Relaxed structures: P63/mmc Ti(10-10) on C2/c Pd5B2(100)

4 cells of Ti(10-10) on 2 of Pd5B2(100), with [1-21-3] along [001]; the film is strained by +4.0% and −3.8% in the plane and +0.5% along its normal. The learned potential PET-MAD placed the film on the substrate, for up to three pairs of terminations. DFT then relaxed up to 6 Å on each side of the interface, with the rest of the substrate held and the rest of the film rigid, and the same atoms of each slab alone.

The interface (B16Pd40Ti40), relaxed in r2SCAN+rVV10:
96
Lattice="0 5.4769 0 -9.9254 0 0 0 0 38.4" pbc="T T F"
Pd -9.565 2.635 7.412
Pd -4.602 2.635 7.412
Pd -5.329 5.372 7.41
Pd -0.366 5.372 7.41
Pd -7.033 1.833 8.542
Pd -2.071 1.833 8.542
Pd -7.856 4.571 8.541
Pd -2.893 4.571 8.541
B -8.987 0.979 8.684
B -4.024 0.979 8.684
B -5.902 3.718 8.685
B -0.939 3.718 8.685
Pd -9.604 2.498 10.064
Pd -4.641 2.498 10.064
Pd -5.28 5.237 10.063
Pd -0.318 5.237 10.063
Pd -7.77 0.609 10.979
Pd -2.808 0.609 10.979
Pd -7.116 3.349 10.978
Pd -2.153 3.349 10.978
B -8.455 2.194 12.205
B -3.493 2.194 12.205
B -6.435 4.932 12.211
B -1.472 4.932 12.211
Pd -5.422 1.353 12.46
Pd -0.459 1.353 12.46
Pd -9.466 4.092 12.46
Pd -4.504 4.092 12.46
Pd -7.791 0.573 13.68
Pd -2.829 0.573 13.68
Pd -7.097 3.311 13.68
Pd -2.134 3.311 13.68
Pd -9.494 2.54 14.939
Pd -4.523 2.522 14.917
Pd -5.422 5.267 14.922
Pd -0.46 5.272 14.944
B -6.468 1.69 15.118
B -1.504 1.688 15.12
B -8.447 4.433 15.099
B -3.48 4.418 15.095
Pd -7.859 0.581 16.347
Pd -2.859 0.549 16.361
Pd -7.109 3.299 16.364
Pd -2.137 3.297 16.362
Pd -5.335 1.35 17.4
Pd -0.397 1.395 17.443
Pd -4.628 4.082 17.387
Pd -9.607 4.141 17.466
B -6.047 2.953 18.591
B -4.019 0.175 18.681
B -8.93 0.299 18.736
Pd -6.999 4.953 18.689
Pd -2.959 2.072 18.763
Pd -8.024 2.234 18.764
B -1.002 2.987 18.792
Pd -2.019 4.845 18.77
Ti -4.381 3.69 20.045
Ti -5.635 1.105 20.134
Ti -0.663 1.119 20.115
Ti -9.322 4.016 20.207
Ti -6.651 3.647 20.84
Ti -3.321 0.493 20.945
Ti -8.138 0.997 21.115
Ti -1.796 3.423 21.146
Ti -4.989 2.521 22.61
Ti -0.264 5.438 22.623
Ti -7.904 4.006 22.764
Ti -2.543 1.431 23.001
Ti -5.255 5.307 23.048
Ti -0.167 2.68 23.428
Ti -2.717 4.12 23.644
Ti -7.468 1.395 23.683
Ti -1.391 0.68 25.2
Ti -3.872 2.049 25.2
Ti -6.353 3.418 25.2
Ti -8.835 4.787 25.2
Ti -6.356 0.68 26.115
Ti -8.838 2.05 26.115
Ti -1.394 3.419 26.115
Ti -3.875 4.788 26.115
Ti -2.63 1.367 27.75
Ti -5.111 2.736 27.75
Ti -7.592 4.105 27.75
Ti -0.148 5.474 27.75
Ti -5.115 0 28.658
Ti -7.596 1.369 28.658
Ti -0.152 2.739 28.658
Ti -2.633 4.108 28.658
Ti -1.387 0.683 30.171
Ti -3.868 2.052 30.171
Ti -6.35 3.421 30.171
Ti -8.831 4.791 30.171
Ti -6.356 0.684 31.033
Ti -8.838 2.054 31.033
Ti -1.394 3.423 31.033
Ti -3.875 4.792 31.033

The strained slab of P63/mmc Ti(10-10) alone (Ti40), relaxed in r2SCAN+rVV10:
40
Lattice="0 5.4769 0 -9.9254 0 0 0 0 24" pbc="T T F"
Ti -9.314 4.717 6.55
Ti -1.65 0.8 6.553
Ti -4.351 1.974 6.553
Ti -6.619 3.527 6.551
Ti -6.74 0.725 7.471
Ti -9.193 2.044 7.474
Ti -1.778 3.467 7.473
Ti -4.233 4.78 7.475
Ti -3.002 1.383 8.909
Ti -7.965 4.123 8.909
Ti -0.519 0.014 8.957
Ti -5.484 2.751 8.956
Ti -5.486 0.013 9.916
Ti -0.524 2.751 9.915
Ti -7.968 1.383 9.966
Ti -3.006 4.12 9.965
Ti -1.763 0.696 11.549
Ti -4.244 2.065 11.549
Ti -6.726 3.434 11.549
Ti -9.207 4.803 11.549
Ti -6.729 0.696 12.464
Ti -9.21 2.066 12.464
Ti -1.766 3.435 12.464
Ti -4.247 4.804 12.464
Ti -0.521 0.014 14.099
Ti -3.002 1.383 14.099
Ti -5.483 2.752 14.099
Ti -7.965 4.121 14.099
Ti -5.487 0.016 15.007
Ti -7.968 1.385 15.007
Ti -0.524 2.755 15.007
Ti -3.006 4.124 15.007
Ti -1.759 0.699 16.52
Ti -4.241 2.068 16.52
Ti -6.722 3.437 16.52
Ti -9.203 4.807 16.52
Ti -6.729 0.7 17.382
Ti -9.21 2.07 17.382
Ti -1.766 3.439 17.382
Ti -4.247 4.808 17.382

The interface (B16Pd40Ti40), relaxed in r2SCAN+rVV10:
96
Lattice="0 5.4769 0 -9.9254 0 0 0 0 38.4" pbc="T T F"
Pd -6.902 1.745 7.416
Pd -1.939 1.745 7.416
Pd -7.99 4.484 7.415
Pd -3.028 4.484 7.415
B -8.723 0.889 7.877
B -3.76 0.889 7.877
B -6.17 3.627 7.874
B -1.208 3.627 7.874
Pd -9.514 2.589 8.7
Pd -4.551 2.589 8.7
Pd -5.378 5.327 8.702
Pd -0.416 5.327 8.702
Pd -7.854 0.629 9.86
Pd -2.891 0.629 9.86
Pd -7.039 3.368 9.86
Pd -2.077 3.368 9.86
B -8.454 2.201 11.145
B -3.491 2.201 11.145
B -6.439 4.939 11.143
B -1.476 4.939 11.143
Pd -5.433 1.368 11.254
Pd -0.471 1.368 11.254
Pd -9.458 4.106 11.254
Pd -4.495 4.106 11.254
Pd -7.791 0.573 12.526
Pd -2.829 0.573 12.526
Pd -7.097 3.311 12.526
Pd -2.134 3.311 12.526
Pd -9.474 2.533 13.712
Pd -4.514 2.533 13.708
Pd -5.415 5.272 13.707
Pd -0.45 5.272 13.711
B -6.429 1.694 13.987
B -1.462 1.695 13.984
B -8.463 4.434 13.993
B -3.5 4.432 13.983
Pd -7.796 0.561 15.225
Pd -2.831 0.557 15.215
Pd -7.099 3.295 15.223
Pd -2.128 3.298 15.216
Pd -4.62 4.137 16.148
Pd -5.319 1.397 16.151
Pd -0.347 1.398 16.161
Pd -9.57 4.135 16.161
B -8.931 0.238 17.405
B -3.947 0.259 17.361
B -5.997 2.992 17.375
B -0.992 2.977 17.392
Pd -2.985 2.171 17.628
Pd -1.978 4.898 17.627
Pd -7.941 2.149 17.672
Pd -6.971 4.893 17.662
Pd -5.439 1.432 18.88
Pd -0.442 1.353 18.91
Pd -9.463 4.091 18.912
Pd -4.558 4.183 18.878
Ti -2.035 3.327 19.837
Ti -7.891 0.615 19.935
Ti -2.921 0.579 19.909
Ti -6.991 3.354 20.075
Ti -4.378 2.693 20.982
Ti -0.653 5.181 21.077
Ti -5.42 0.081 21.199
Ti -9.401 2.529 21.176
Ti -2.292 1.979 22.459
Ti -7.756 4.708 22.458
Ti -2.71 4.687 22.948
Ti -0.031 0.733 23.113
Ti -7.359 1.94 23.076
Ti -5.276 3.687 23.055
Ti -4.806 0.887 23.69
Ti -0.111 3.433 23.71
Ti -8.879 0.136 25.236
Ti -1.435 1.505 25.236
Ti -3.917 2.874 25.236
Ti -6.398 4.243 25.236
Ti -3.92 0.137 26.151
Ti -6.401 1.506 26.151
Ti -8.882 2.875 26.151
Ti -1.438 4.244 26.151
Ti -0.193 0.823 27.786
Ti -2.674 2.192 27.786
Ti -5.156 3.561 27.786
Ti -7.637 4.931 27.786
Ti -5.159 0.825 28.694
Ti -7.641 2.195 28.694
Ti -0.197 3.564 28.694
Ti -2.678 4.933 28.694
Ti -8.876 0.139 30.207
Ti -1.432 1.508 30.207
Ti -3.913 2.877 30.207
Ti -6.394 4.247 30.207
Ti -3.92 0.141 31.069
Ti -6.401 1.51 31.069
Ti -8.882 2.879 31.069
Ti -1.438 4.248 31.069

The interface (B16Pd40Ti40), relaxed in r2SCAN+rVV10:
96
Lattice="0 5.4769 0 -9.9254 0 0 0 0 38.4" pbc="T T F"
Pd -7.839 0.616 7.32
Pd -2.876 0.616 7.32
Pd -7.073 3.353 7.322
Pd -2.11 3.353 7.322
B -8.412 2.244 8.548
B -3.449 2.244 8.548
B -6.495 4.983 8.543
B -1.532 4.983 8.543
Pd -5.391 1.389 8.583
Pd -0.428 1.389 8.583
Pd -9.516 4.127 8.586
Pd -4.553 4.127 8.586
Pd -7.781 0.597 9.967
Pd -2.818 0.597 9.967
Pd -7.116 3.335 9.969
Pd -2.153 3.335 9.969
Pd -9.494 2.566 11.103
Pd -4.532 2.566 11.103
Pd -5.398 5.304 11.102
Pd -0.435 5.304 11.102
B -6.428 1.701 11.441
B -1.465 1.701 11.441
B -8.464 4.441 11.442
B -3.502 4.441 11.442
Pd -7.799 0.561 12.638
Pd -2.836 0.561 12.638
Pd -7.089 3.299 12.638
Pd -2.127 3.299 12.638
Pd -5.317 1.381 13.589
Pd -0.355 1.381 13.589
Pd -9.571 4.12 13.589
Pd -4.608 4.12 13.589
B -8.889 0.265 14.756
B -3.934 0.26 14.767
B -5.991 3.002 14.762
B -1.026 2.997 14.768
Pd -7.876 2.149 15.134
Pd -2.925 2.148 15.109
Pd -7.002 4.887 15.129
Pd -2.035 4.889 15.113
Pd -5.31 1.379 16.286
Pd -0.338 1.383 16.277
Pd -9.566 4.127 16.275
Pd -4.615 4.115 16.284
B -8.885 2.477 17.526
B -1.003 5.212 17.529
Pd -2.942 0.589 17.644
B -3.975 2.488 17.565
Pd -2.018 3.322 17.633
B -5.957 5.227 17.567
Pd -7.887 0.591 17.694
Pd -6.968 3.332 17.698
Pd -0.389 1.308 18.989
Pd -5.409 1.382 19.014
Pd -9.459 4.05 18.979
Pd -4.537 4.118 19.011
Ti -2.873 2.115 19.926
Ti -7.025 4.839 20.026
Ti -2.064 4.854 19.957
Ti -7.866 2.107 20.127
Ti -0.541 2.823 21.119
Ti -4.309 0.278 21.176
Ti -5.461 2.945 21.284
Ti -9.52 5.454 21.301
Ti -7.139 0.772 22.543
Ti -2.674 3.503 22.551
Ti -2.251 0.794 23.028
Ti -9.619 1.79 23.185
Ti -7.532 3.543 23.156
Ti -4.934 4.746 23.22
Ti -4.863 2.043 23.823
Ti -0.145 4.597 23.801
Ti -8.495 1.23 25.342
Ti -1.051 2.6 25.342
Ti -3.533 3.969 25.342
Ti -6.014 5.338 25.342
Ti -3.535 1.231 26.258
Ti -6.017 2.6 26.258
Ti -8.498 3.97 26.258
Ti -1.054 5.339 26.258
Ti -7.253 0.548 27.893
Ti -9.734 1.918 27.893
Ti -2.29 3.287 27.893
Ti -4.772 4.656 27.893
Ti -2.294 0.551 28.801
Ti -4.775 1.92 28.801
Ti -7.257 3.289 28.801
Ti -9.738 4.659 28.801
Ti -8.492 1.234 30.313
Ti -1.048 2.603 30.313
Ti -3.529 3.972 30.313
Ti -6.01 5.341 30.313
Ti -3.536 1.235 31.175
Ti -6.017 2.604 31.175
Ti -8.498 3.974 31.175
Ti -1.054 5.343 31.175
